Relaxed structures from a DFT study of these cases:
- I in place of one Mo atom 0.6 Å below the Si-terminated Mo3Si(110) surface
- I in place of one Mo atom 1.5 Å below the Si-terminated Mo3Si(110) surface
- I in place of one Mo atom 4.1 Å below the Si-terminated Mo3Si(110) surface

They can include metastable forms, forms that only their symmetry keeps from distorting, and reference structures, such as a clean host or a free molecule. Many lattices were held, and may come from another functional. Learned potentials proposed many of the starting structures, and made any amorphous part.

A slab (1 I, 35 Mo and 16 Si atoms), relaxed in rev-vdW-DF2 with the first 16 atoms held:
52
Lattice="8.4742 0 0 -2.8247 7.9895 0 0 0 23.9" pbc="T T F"
Si 0 0 5.5
Si 4.237 0 5.5
Si -1.412 3.995 5.5
Si 2.825 3.995 5.5
Mo 6.356 1.498 6.365
Mo 0.706 2.497 6.365
Mo 0.706 5.493 6.365
Mo 3.531 6.491 6.365
Mo 2.119 0 7.23
Mo 3.531 1.997 7.23
Mo 4.943 3.995 7.23
Mo -2.119 5.992 7.23
Mo 7.768 0.499 8.095
Mo -0.706 3.495 8.095
Mo 2.119 4.494 8.095
Mo 2.119 7.49 8.095
Si 1.413 2.003 8.928
Si 5.648 1.998 8.948
Si -0.002 5.994 8.926
Si 4.232 5.989 8.928
Mo 3.512 0.516 9.829
Mo 3.552 3.481 9.838
Mo 6.334 4.507 9.829
Mo -2.109 7.483 9.839
Mo -0.698 1.991 10.658
Mo 0.701 4.001 10.657
Mo 2.112 5.995 10.657
Mo 3.54 7.984 10.658
Mo 2.11 1.499 11.552
Mo 4.987 2.466 11.605
Mo 4.94 5.501 11.553
Mo -0.706 6.492 11.551
Si 4.236 0.023 12.398
Si 8.466 0.006 12.445
Si 2.832 3.989 12.394
Si 7.039 3.99 12.399
Mo 0.801 5.427 13.218
Mo 6.46 1.424 13.339
Mo 0.591 2.542 13.255
Mo 3.449 6.585 13.256
Mo 3.521 2.013 14.113
Mo 4.924 3.997 14.113
Mo -2.109 5.974 14.103
Mo -0.685 7.984 14.104
Mo -0.843 3.554 15.029
Mo 2.216 4.426 15.039
Mo 2.02 7.595 15.031
Si 1.32 2.162 15.594
Si 0.169 5.871 15.608
Si 4.057 6.02 15.594
Si 5.688 1.969 15.668
I -2.195 7.567 16.612

A slab (1 I, 35 Mo and 16 Si atoms), relaxed in rev-vdW-DF2 with the first 16 atoms held:
52
Lattice="8.4742 0 0 -2.8247 7.9895 0 0 0 23.9" pbc="T T F"
Si 0 0 5.5
Si 4.237 0 5.5
Si -1.412 3.995 5.5
Si 2.825 3.995 5.5
Mo 6.356 1.498 6.365
Mo 0.706 2.497 6.365
Mo 0.706 5.493 6.365
Mo 3.531 6.491 6.365
Mo 2.119 0 7.23
Mo 3.531 1.997 7.23
Mo 4.943 3.995 7.23
Mo -2.119 5.992 7.23
Mo 7.768 0.499 8.095
Mo -0.706 3.495 8.095
Mo 2.119 4.494 8.095
Mo 2.119 7.49 8.095
Si 1.414 2.004 8.929
Si 5.648 1.998 8.946
Si 0.001 5.993 8.928
Si 4.232 5.99 8.929
Mo 3.514 0.514 9.834
Mo 3.555 3.48 9.835
Mo 6.339 4.504 9.835
Mo -2.105 7.484 9.835
Mo 6.358 0.003 10.662
Mo -0.705 1.997 10.661
Mo 0.707 3.996 10.656
Mo 2.116 5.993 10.659
Mo 2.101 1.512 11.541
Mo 4.933 5.507 11.538
Mo -0.698 6.493 11.535
Mo 4.986 2.464 11.613
Si 4.23 0.02 12.408
Si 8.465 0.012 12.423
Si 2.826 4.001 12.399
Si 7.046 3.988 12.407
Mo 0.78 5.415 13.249
Mo 3.448 6.576 13.248
Mo 0.603 2.551 13.257
Mo 6.487 1.434 13.356
Mo 3.505 2.022 14.099
Mo 4.917 4.015 14.104
Mo -2.079 5.987 14.096
Mo -0.699 7.956 14.098
Mo 2.214 4.439 15.037
Mo 2.037 7.553 15.048
Mo -0.856 3.602 15.095
Si 5.579 1.977 15.621
Si 1.35 2.073 15.581
Si 0.091 5.938 15.642
Si 4.152 6.074 15.595
I 6.804 2.909 17.77

A slab (1 I, 35 Mo and 16 Si atoms), relaxed in rev-vdW-DF2 with the first 16 atoms held:
52
Lattice="8.4742 0 0 -2.8247 7.9895 0 0 0 23.9" pbc="T T F"
Si 0 0 5.5
Si 4.237 0 5.5
Si -1.412 3.995 5.5
Si 2.825 3.995 5.5
Mo 6.356 1.498 6.365
Mo 0.706 2.497 6.365
Mo 0.706 5.493 6.365
Mo 3.531 6.491 6.365
Mo 2.119 0 7.23
Mo 3.531 1.997 7.23
Mo 4.943 3.995 7.23
Mo -2.119 5.992 7.23
Mo 7.768 0.499 8.095
Mo -0.706 3.495 8.095
Mo 2.119 4.494 8.095
Mo 2.119 7.49 8.095
Si 1.408 2 8.933
Si 5.652 1.998 8.933
Si 0.005 5.989 8.932
Si 4.234 5.993 8.933
Mo 3.513 0.512 9.836
Mo 3.545 3.487 9.834
Mo 6.342 4.506 9.828
Mo -2.098 7.483 9.832
Mo 7.766 1.995 10.681
Mo 0.71 3.994 10.684
Mo 2.117 5.993 10.672
Mo 3.53 7.989 10.664
Mo 2.111 1.517 11.543
Mo 4.943 2.474 11.544
Mo 4.943 5.507 11.543
Mo -0.707 6.488 11.542
Si 6.991 3.977 12.44
Si -2.805 7.968 12.439
Si 4.219 0.02 12.452
Si 2.912 4.005 12.463
Mo 0.633 2.573 13.247
Mo 0.77 5.418 13.244
Mo 3.453 6.57 13.24
Mo 6.43 1.445 13.266
Mo 2.13 0.012 14.066
Mo 3.622 2.104 14.104
Mo 6.311 5.841 14.111
Mo 7.857 0.414 15.017
Mo 2.174 4.463 15.023
Mo -0.847 3.655 15.057
Mo 2.095 7.506 15.102
Si 1.393 2.029 15.593
Si 0.043 6.019 15.61
Si 4.183 6.018 15.613
Si 5.726 1.836 15.684
I 6.415 3.452 17.683

A slab (1 I, 35 Mo and 16 Si atoms), relaxed in rev-vdW-DF2 with the first 16 atoms held:
52
Lattice="8.4742 0 0 -2.8247 7.9895 0 0 0 23.9" pbc="T T F"
Si 0 0 5.5
Si 4.237 0 5.5
Si -1.412 3.995 5.5
Si 2.825 3.995 5.5
Mo 6.356 1.498 6.365
Mo 0.706 2.497 6.365
Mo 0.706 5.493 6.365
Mo 3.531 6.491 6.365
Mo 2.119 0 7.23
Mo 3.531 1.997 7.23
Mo 4.943 3.995 7.23
Mo -2.119 5.992 7.23
Mo 7.768 0.499 8.095
Mo -0.706 3.495 8.095
Mo 2.119 4.494 8.095
Mo 2.119 7.49 8.095
Si 1.411 2.004 8.931
Si 5.655 2.002 8.936
Si 0.001 5.986 8.931
Si 4.232 5.988 8.936
Mo 3.516 0.508 9.826
Mo 3.549 3.486 9.833
Mo 6.338 4.503 9.833
Mo -2.104 7.481 9.827
Mo 6.356 0 10.66
Mo -0.698 1.997 10.673
Mo 0.706 3.995 10.681
Mo 2.111 5.993 10.673
Mo 2.142 1.507 11.546
Mo -0.729 6.483 11.546
Mo 4.956 2.489 11.555
Mo 4.931 5.501 11.555
Si 4.221 0.032 12.429
Si -2.808 7.959 12.429
Si 2.906 4.008 12.468
Si 6.981 3.982 12.469
Mo 0.659 2.575 13.237
Mo 0.753 5.416 13.237
Mo 6.466 1.434 13.255
Mo 3.42 6.556 13.256
Mo 2.119 0.001 14.04
Mo 3.682 2.149 14.127
Mo 6.205 5.844 14.126
Mo 8.012 0.458 15.032
Mo 1.875 7.533 15.031
Mo -0.689 3.482 15.056
Mo 2.102 4.51 15.056
Si 1.493 2.024 15.596
Si -0.08 5.967 15.596
Si 5.905 1.588 15.689
Si 3.982 6.405 15.689
I 4.947 3.998 16.18

A slab (1 I, 35 Mo and 16 Si atoms), relaxed in rev-vdW-DF2 with the first 16 atoms held:
52
Lattice="8.4742 0 0 -2.8247 7.9895 0 0 0 23.9" pbc="T T F"
Si 0 0 5.5
Si 4.237 0 5.5
Si -1.412 3.995 5.5
Si 2.825 3.995 5.5
Mo 6.356 1.498 6.365
Mo 0.706 2.497 6.365
Mo 0.706 5.493 6.365
Mo 3.531 6.491 6.365
Mo 2.119 0 7.23
Mo 3.531 1.997 7.23
Mo 4.943 3.995 7.23
Mo -2.119 5.992 7.23
Mo 7.768 0.499 8.095
Mo -0.706 3.495 8.095
Mo 2.119 4.494 8.095
Mo 2.119 7.49 8.095
Si 1.416 2.012 8.937
Si 5.633 2.01 8.946
Si -0.006 5.998 8.925
Si 4.225 5.982 8.936
Mo 3.511 0.509 9.825
Mo 6.345 4.51 9.829
Mo -2.115 7.487 9.821
Mo 3.58 3.463 9.899
Mo 6.326 0.015 10.648
Mo 7.741 2.015 10.649
Mo 0.69 4.013 10.649
Mo 2.091 6.004 10.652
Mo 2.096 1.506 11.536
Mo 4.931 5.508 11.532
Mo -0.742 6.522 11.553
Mo 5.018 2.447 11.651
Si 4.233 0.056 12.427
Si 8.317 0.108 12.401
Si 2.783 4.016 12.378
Si 7.024 3.984 12.413
Mo 0.599 2.568 13.245
Mo 0.731 5.462 13.244
Mo 3.412 6.553 13.233
Mo 2.039 0.05 14.067
Mo 3.418 2.061 14.056
Mo 4.854 4.071 14.051
Mo 6.276 6.048 14.067
Mo 7.818 0.437 14.857
Mo -0.817 3.601 15.009
Mo 2.02 7.496 14.979
Mo 2.188 4.447 15.082
Si 0.009 5.995 15.618
Si 4.138 6.071 15.649
Si 1.254 2.047 15.66
I 5.567 2.024 16.039
Si 0.651 4.069 17.092

A slab (1 I, 35 Mo and 16 Si atoms), relaxed in rev-vdW-DF2 with the first 16 atoms held:
52
Lattice="8.4742 0 0 -2.8247 7.9895 0 0 0 23.9" pbc="T T F"
Si 0 0 5.5
Si 4.237 0 5.5
Si -1.412 3.995 5.5
Si 2.825 3.995 5.5
Mo 6.356 1.498 6.365
Mo 0.706 2.497 6.365
Mo 0.706 5.493 6.365
Mo 3.531 6.491 6.365
Mo 2.119 0 7.23
Mo 3.531 1.997 7.23
Mo 4.943 3.995 7.23
Mo -2.119 5.992 7.23
Mo 7.768 0.499 8.095
Mo -0.706 3.495 8.095
Mo 2.119 4.494 8.095
Mo 2.119 7.49 8.095
Si 1.416 2.012 8.937
Si 5.632 2.009 8.946
Si -0.007 5.997 8.927
Si 4.225 5.986 8.934
Mo 3.508 0.508 9.828
Mo 6.342 4.51 9.819
Mo -2.119 7.492 9.817
Mo 3.58 3.459 9.898
Mo 2.098 5.999 10.649
Mo 6.323 0.019 10.651
Mo 7.742 2.024 10.655
Mo 0.697 4.012 10.656
Mo 2.097 1.51 11.544
Mo 4.939 5.505 11.53
Mo -0.738 6.517 11.551
Mo 5.016 2.449 11.654
Si 4.239 0.073 12.424
Si 8.325 0.106 12.386
Si 2.812 3.997 12.395
Si 7.021 3.968 12.422
Mo 0.732 5.477 13.207
Mo 3.41 6.548 13.214
Mo 0.632 2.601 13.279
Mo 2.052 0.04 14.032
Mo 3.431 2.052 14.127
Mo 4.872 4.072 14.053
Mo 6.284 6.049 14.059
Mo 7.806 0.4 14.824
Mo -0.765 3.639 14.99
Mo 2.019 7.486 14.977
Mo 2.151 4.483 15.084
Si 0.019 6.001 15.588
Si 4.134 6.085 15.633
Si 1.176 1.936 15.713
I 5.662 1.992 16.021
Si 2.81 3.019 16.956

A slab (1 I, 35 Mo and 16 Si atoms), relaxed in rev-vdW-DF2 with the first 16 atoms held:
52
Lattice="8.4742 0 0 -2.8247 7.9895 0 0 0 23.9" pbc="T T F"
Si 0 0 5.5
Si 4.237 0 5.5
Si -1.412 3.995 5.5
Si 2.825 3.995 5.5
Mo 6.356 1.498 6.365
Mo 0.706 2.497 6.365
Mo 0.706 5.493 6.365
Mo 3.531 6.491 6.365
Mo 2.119 0 7.23
Mo 3.531 1.997 7.23
Mo 4.943 3.995 7.23
Mo -2.119 5.992 7.23
Mo 7.768 0.499 8.095
Mo -0.706 3.495 8.095
Mo 2.119 4.494 8.095
Mo 2.119 7.49 8.095
Si 5.683 2.004 8.816
Si 1.413 2.012 8.948
Si 0.001 5.975 8.937
Si 4.221 5.983 8.952
Mo 3.458 0.475 9.817
Mo 6.321 4.528 9.83
Mo -2.11 7.466 9.821
Mo 3.525 3.512 9.869
Mo -0.68 1.99 10.67
Mo 0.68 4.004 10.693
Mo 2.09 6.008 10.7
Mo 3.549 7.97 10.667
Mo 2.04 1.482 11.591
I 4.786 2.153 11.584
Mo 4.909 5.517 11.579
Mo -0.773 6.459 11.572
Si 5.614 7.978 12.433
Si 7.026 4.01 12.461
Si 2.749 4.074 12.505
Si 1.254 7.71 12.583
Mo 0.591 2.548 13.324
Mo 3.423 6.561 13.327
Mo 6.501 1.455 13.362
Mo 0.698 5.368 13.36
Mo 2.042 0.008 14.185
Mo 3.446 2.017 14.176
Mo 4.878 4.046 14.222
Mo 6.306 6 14.165
Mo 2.01 7.532 15.135
Mo 7.812 0.444 15.169
Mo -0.821 3.543 15.156
Mo 2.123 4.461 15.186
Si 5.637 1.963 15.678
Si 1.306 2.062 15.721
Si 0.005 5.957 15.727
Si 4.127 6.043 15.722
